Relaxed structures: I41md TaAs(101) on P63mc AlN(10-10)

3 cells of TaAs(101) on 4 of AlN(10-10), with [1-1-1] along [1-210]; the film is strained by +1.2% and −2.9% in the plane and +0.7% along its normal. The learned potential PET-MAD placed the film on the substrate, for up to three pairs of terminations. DFT then relaxed up to 6 Å on each side of the interface, with the rest of the substrate held and the rest of the film rigid, and the same atoms of each slab alone.

The interface (56 Al, 24 As, 56 N and 24 Ta atoms), relaxed in r2SCAN+rVV10:
160
Lattice="-6.2031 0 0 -3.1016 -9.9436 0 0 0 44.8" pbc="T T F"
N -6.205 -6.856 6.735
N -3.103 -6.856 6.735
N -6.205 -1.884 6.735
N -3.103 -1.884 6.735
Al -6.206 -5.106 6.931
Al -3.104 -5.106 6.931
Al -6.206 -0.134 6.931
Al -3.104 -0.134 6.931
Al -7.755 -7.439 7.502
Al -4.653 -7.439 7.502
Al -4.653 -2.468 7.502
Al -1.552 -2.468 7.502
N -7.757 -9.339 7.565
N -4.655 -9.339 7.565
N -4.655 -4.367 7.565
N -1.553 -4.367 7.565
N -7.755 -6.879 9.375
N -4.654 -6.879 9.375
Al -7.755 -4.994 9.411
Al -4.654 -4.994 9.411
N -4.654 -1.907 9.375
N -1.552 -1.907 9.375
Al -4.654 -0.023 9.411
Al -1.552 -0.023 9.411
N -6.205 -9.357 10.261
N -3.103 -9.357 10.261
Al -6.204 -7.454 10.257
Al -3.103 -7.454 10.257
N -6.205 -4.386 10.261
N -3.103 -4.386 10.261
Al -6.204 -2.482 10.257
Al -3.103 -2.482 10.257
N -6.203 -6.878 12.056
N -3.102 -6.878 12.056
Al -6.203 -4.98 12.056
Al -3.102 -4.98 12.056
N -6.203 -1.906 12.056
N -3.102 -1.906 12.056
Al -6.203 -0.008 12.056
Al -3.102 -0.008 12.056
N -7.754 -9.364 12.951
N -4.652 -9.364 12.951
Al -7.754 -7.466 12.951
Al -4.652 -7.466 12.951
N -4.652 -4.392 12.951
N -1.551 -4.392 12.951
Al -4.652 -2.494 12.951
Al -1.551 -2.494 12.951
N -7.754 -6.878 14.742
N -4.652 -6.878 14.742
Al -7.754 -4.98 14.742
Al -4.652 -4.98 14.742
N -4.652 -1.906 14.742
N -1.551 -1.906 14.742
Al -4.652 -0.008 14.742
Al -1.551 -0.008 14.742
N -6.203 -9.364 15.637
N -3.102 -9.364 15.637
Al -6.203 -7.466 15.637
Al -3.102 -7.466 15.637
N -6.203 -4.392 15.637
N -3.102 -4.392 15.637
Al -6.203 -2.494 15.637
Al -3.102 -2.494 15.637
N -6.203 -6.878 17.428
N -3.102 -6.878 17.428
Al -6.203 -4.98 17.428
Al -3.102 -4.98 17.428
N -6.203 -1.906 17.428
N -3.102 -1.906 17.428
Al -6.203 -0.008 17.428
Al -3.102 -0.008 17.428
N -7.754 -9.364 18.323
N -4.652 -9.364 18.323
Al -7.754 -7.466 18.323
Al -4.652 -7.466 18.323
N -4.652 -4.392 18.323
N -1.551 -4.392 18.323
Al -4.652 -2.494 18.323
Al -1.551 -2.494 18.323
N -7.748 -6.877 20.091
N -4.636 -6.871 20.098
Al -7.745 -4.973 20.113
Al -4.647 -4.965 20.125
N -4.666 -1.909 20.13
N -1.554 -1.899 20.118
Al -4.664 -0.016 20.132
Al -1.555 -0.011 20.12
N -6.206 -9.369 21.023
Al -6.192 -7.475 20.953
Al -3.088 -7.478 20.976
N -6.206 -4.368 21.021
N -3.083 -4.38 21.011
Al -6.224 -2.475 21.048
Al -3.099 -2.49 21.007
N -3.118 -9.376 21.054
N -6.191 -6.857 22.689
N -3.031 -6.862 22.737
Al -6.205 -9.937 22.834
Al -6.191 -4.989 22.807
Al -3.057 -4.986 22.804
N -3.12 -1.889 22.804
Al -3.169 -9.94 22.89
N -6.242 -1.9 22.884
Al -7.713 -7.443 23.613
Al -4.611 -7.297 23.624
N -7.783 -9.326 23.663
N -4.614 -4.552 23.663
N -1.532 -4.379 23.746
Al -4.642 -2.635 23.68
N -4.71 -9.209 23.786
Al -1.616 -2.45 23.836
As -7.588 -9.794 25.558
As -6.492 -6.708 25.672
Ta -1.667 -4.459 25.801
Ta -5.052 -8.93 25.865
Ta -4.322 -5.283 25.956
As -5.591 -3.091 25.981
Ta -3.292 -2.059 26.25
Ta -8.433 -7.682 26.907
Ta -6.363 -0.979 27.032
As -4.483 -7.081 27.919
As -3.26 -3.886 28.006
As -2.403 -0.389 28.028
As -7.499 -6.129 28.767
As -8.491 -9.442 28.86
As -6.445 -2.846 28.857
Ta -6.257 -8.307 29.439
Ta -5.201 -5.055 29.42
Ta -4.163 -1.728 29.405
Ta -3.094 -7.383 30.19
Ta -2.056 -4.114 30.246
Ta -1.013 -0.787 30.216
As -5.338 -6.797 31.337
As -4.304 -3.482 31.337
As -3.271 -0.168 31.337
As -3.223 -9.189 32.141
As -2.189 -5.875 32.141
As -1.155 -2.56 32.141
Ta -7.154 -8.061 32.714
Ta -6.12 -4.747 32.714
Ta -5.086 -1.432 32.714
Ta -3.995 -7.142 33.545
Ta -2.961 -3.827 33.545
Ta -1.927 -0.513 33.545
As -7.306 -9.832 34.593
As -6.272 -6.518 34.593
As -5.238 -3.203 34.593
As -4.141 -8.911 35.531
As -3.108 -5.597 35.531
As -2.074 -2.282 35.531
Ta -8.001 -7.813 36.093
Ta -6.968 -4.498 36.093
Ta -5.934 -1.183 36.093
Ta -5.098 -6.803 36.743
Ta -4.064 -3.489 36.743
Ta -3.03 -0.174 36.743
As -8.163 -9.604 38.062
As -7.13 -6.289 38.062
As -6.096 -2.975 38.062

The strained slab of I41md TaAs(101) alone (24 As and 24 Ta atoms), relaxed in r2SCAN+rVV10:
48
Lattice="-6.2031 0 0 -3.1016 -9.9436 0 0 0 25.92" pbc="T T F"
As -7.607 -9.721 6.679
As -6.573 -6.407 6.679
As -5.539 -3.092 6.679
Ta -5.41 -8.588 7.437
Ta -4.376 -5.273 7.437
Ta -3.342 -1.959 7.437
Ta -8.368 -7.676 8.099
Ta -7.334 -4.362 8.099
Ta -6.301 -1.047 8.099
As -4.414 -7.074 9.231
As -3.38 -3.759 9.231
As -2.346 -0.444 9.231
As -8.523 -9.455 10.024
As -7.489 -6.14 10.024
As -6.455 -2.825 10.024
Ta -6.247 -8.331 10.608
Ta -5.213 -5.016 10.608
Ta -4.179 -1.702 10.608
Ta -3.101 -7.405 11.424
Ta -2.067 -4.09 11.424
Ta -1.033 -0.776 11.424
As -5.351 -6.787 12.542
As -4.317 -3.473 12.542
As -3.283 -0.158 12.542
As -3.235 -9.18 13.346
As -2.201 -5.865 13.346
As -1.167 -2.551 13.346
Ta -7.166 -8.052 13.919
Ta -6.132 -4.737 13.919
Ta -5.098 -1.423 13.919
Ta -4.007 -7.133 14.75
Ta -2.974 -3.818 14.75
Ta -1.94 -0.503 14.75
As -7.318 -9.823 15.798
As -6.285 -6.509 15.798
As -5.251 -3.194 15.798
As -4.154 -8.902 16.736
As -3.12 -5.588 16.736
As -2.086 -2.273 16.736
Ta -8.014 -7.803 17.298
Ta -6.98 -4.489 17.298
Ta -5.946 -1.174 17.298
Ta -5.111 -6.794 17.948
Ta -4.077 -3.479 17.948
Ta -3.043 -0.165 17.948
As -8.176 -9.595 19.267
As -7.142 -6.28 19.267
As -6.108 -2.966 19.267

The interface (56 Al, 24 As, 56 N and 24 Ta atoms), relaxed in r2SCAN+rVV10:
160
Lattice="-6.2031 0 0 -3.1016 -9.9436 0 0 0 44.8" pbc="T T F"
N -6.205 -6.856 7.044
N -3.103 -6.856 7.044
N -6.205 -1.884 7.044
N -3.103 -1.884 7.044
Al -6.206 -5.106 7.24
Al -3.104 -5.106 7.24
Al -6.206 -0.134 7.24
Al -3.104 -0.134 7.24
Al -7.755 -7.439 7.81
Al -4.653 -7.439 7.81
Al -4.653 -2.468 7.81
Al -1.552 -2.468 7.81
N -7.757 -9.339 7.873
N -4.655 -9.339 7.873
N -4.655 -4.367 7.873
N -1.553 -4.367 7.873
N -7.755 -6.879 9.684
N -4.654 -6.879 9.684
Al -7.755 -4.994 9.72
Al -4.654 -4.994 9.72
N -4.654 -1.907 9.684
N -1.552 -1.907 9.684
Al -4.654 -0.023 9.72
Al -1.552 -0.023 9.72
N -6.205 -9.357 10.57
N -3.103 -9.357 10.57
Al -6.204 -7.454 10.566
Al -3.103 -7.454 10.566
N -6.205 -4.386 10.57
N -3.103 -4.386 10.57
Al -6.204 -2.482 10.566
Al -3.103 -2.482 10.566
N -6.203 -6.878 12.364
N -3.102 -6.878 12.364
Al -6.203 -4.98 12.364
Al -3.102 -4.98 12.364
N -6.203 -1.906 12.364
N -3.102 -1.906 12.364
Al -6.203 -0.008 12.364
Al -3.102 -0.008 12.364
N -7.754 -9.364 13.26
N -4.652 -9.364 13.26
Al -7.754 -7.466 13.26
Al -4.652 -7.466 13.26
N -4.652 -4.392 13.26
N -1.551 -4.392 13.26
Al -4.652 -2.494 13.26
Al -1.551 -2.494 13.26
N -7.754 -6.878 15.05
N -4.652 -6.878 15.05
Al -7.754 -4.98 15.05
Al -4.652 -4.98 15.05
N -4.652 -1.906 15.05
N -1.551 -1.906 15.05
Al -4.652 -0.008 15.05
Al -1.551 -0.008 15.05
N -6.203 -9.364 15.946
N -3.102 -9.364 15.946
Al -6.203 -7.466 15.946
Al -3.102 -7.466 15.946
N -6.203 -4.392 15.946
N -3.102 -4.392 15.946
Al -6.203 -2.494 15.946
Al -3.102 -2.494 15.946
N -6.203 -6.878 17.736
N -3.102 -6.878 17.736
Al -6.203 -4.98 17.736
Al -3.102 -4.98 17.736
N -6.203 -1.906 17.736
N -3.102 -1.906 17.736
Al -6.203 -0.008 17.736
Al -3.102 -0.008 17.736
N -7.754 -9.364 18.632
N -4.652 -9.364 18.632
Al -7.754 -7.466 18.632
Al -4.652 -7.466 18.632
N -4.652 -4.392 18.632
N -1.551 -4.392 18.632
Al -4.652 -2.494 18.632
Al -1.551 -2.494 18.632
N -7.767 -6.878 20.418
N -4.642 -6.871 20.422
Al -7.75 -4.979 20.424
Al -4.638 -4.973 20.434
N -4.661 -1.903 20.427
N -1.56 -1.907 20.429
Al -4.661 -0.001 20.428
Al -1.549 -0.01 20.424
N -6.197 -9.362 21.298
N -3.115 -9.353 21.337
Al -6.208 -7.47 21.273
Al -3.102 -7.456 21.338
N -6.203 -4.382 21.297
Al -6.211 -2.495 21.319
Al -3.116 -2.51 21.315
N -3.076 -4.405 21.351
N -6.215 -6.86 23.029
Al -6.137 -4.972 23.091
N -6.23 -1.873 23.121
N -3.153 -1.887 23.104
Al -3.162 -0.003 23.092
Al -9.258 -9.942 23.15
N -3.107 -6.863 23.187
Al -3.114 -4.96 23.196
N -7.738 -9.339 23.947
N -4.651 -4.336 23.926
Al -1.599 -2.415 23.936
N -4.67 -9.412 24.004
Al -7.726 -7.539 23.962
Al -4.701 -7.489 23.973
N -1.473 -4.296 23.979
Al -4.694 -2.515 24.001
As -1.843 -0.36 25.755
As -7.184 -4.087 25.877
As -6.005 -7.187 26.006
As -4.959 -1.577 26.432
As -2.944 -8.089 26.602
As -3.934 -4.795 26.66
Ta -6.851 -9.287 27.224
Ta -2.696 -2.623 27.195
Ta -7.917 -6 27.355
Ta -0.527 -0.246 27.936
Ta -5.721 -3.532 28.001
Ta -4.689 -6.82 28.123
As -1.769 -4.128 29.149
As -2.773 -0.833 29.114
As -6.918 -7.51 29.178
As -5.858 -1.764 29.928
As -3.775 -8.413 29.955
As -4.825 -5.053 29.981
Ta -7.712 -9.543 30.526
Ta -2.544 -6.202 30.533
Ta -3.587 -2.872 30.529
Ta -5.603 -7.133 31.347
Ta -6.637 -3.819 31.347
Ta -1.468 -0.504 31.347
As -7.857 -7.74 32.462
As -2.688 -4.426 32.462
As -3.722 -1.111 32.462
As -4.786 -8.692 33.278
As -5.819 -5.378 33.278
As -0.65 -2.063 33.278
Ta -8.682 -9.807 33.783
Ta -3.513 -6.493 33.783
Ta -4.547 -3.178 33.783
Ta -6.554 -7.409 34.721
Ta -1.385 -4.094 34.721
Ta -2.419 -0.78 34.721
As -2.677 -8.053 35.614
As -3.71 -4.738 35.614
As -4.744 -1.424 35.614
As -5.698 -8.96 36.797
As -6.732 -5.646 36.797
As -1.562 -2.331 36.797
Ta -4.279 -6.734 37.126
Ta -5.313 -3.419 37.126
Ta -0.143 -0.105 37.126
Ta -7.895 -7.803 37.812
Ta -2.726 -4.489 37.812
Ta -3.76 -1.174 37.812

The strained slab of I41md TaAs(101) alone (24 As and 24 Ta atoms), relaxed in r2SCAN+rVV10:
48
Lattice="-6.2031 0 0 -3.1016 -9.9436 0 0 0 25.6" pbc="T T F"
As -5.988 -7.178 6.823
As -7.022 -3.864 6.823
As -1.853 -0.549 6.823
As -2.914 -8.119 7.549
As -3.948 -4.805 7.549
As -4.982 -1.49 7.549
Ta -6.817 -9.246 8.228
Ta -7.851 -5.931 8.228
Ta -2.682 -2.617 8.228
Ta -4.709 -6.851 8.979
Ta -5.743 -3.536 8.979
Ta -0.574 -0.222 8.979
As -6.947 -7.47 10.142
As -1.778 -4.155 10.142
As -2.811 -0.841 10.142
As -3.806 -8.392 10.946
As -4.84 -5.078 10.946
As -5.874 -1.763 10.946
Ta -7.745 -9.518 11.548
Ta -2.575 -6.204 11.548
Ta -3.609 -2.889 11.548
Ta -5.613 -7.128 12.355
Ta -6.647 -3.814 12.355
Ta -1.478 -0.499 12.355
As -7.867 -7.735 13.47
As -2.698 -4.421 13.47
As -3.732 -1.106 13.47
As -4.796 -8.687 14.286
As -5.83 -5.372 14.286
As -0.66 -2.058 14.286
Ta -8.692 -9.802 14.791
Ta -3.523 -6.488 14.791
Ta -4.557 -3.173 14.791
Ta -6.564 -7.404 15.729
Ta -1.395 -4.089 15.729
Ta -2.429 -0.775 15.729
As -2.687 -8.048 16.622
As -3.721 -4.733 16.622
As -4.754 -1.419 16.622
As -5.708 -8.955 17.805
As -6.742 -5.641 17.805
As -1.573 -2.326 17.805
Ta -4.289 -6.729 18.134
Ta -5.323 -3.414 18.134
Ta -0.153 -0.1 18.134
Ta -7.906 -7.798 18.82
Ta -2.736 -4.484 18.82
Ta -3.77 -1.169 18.82
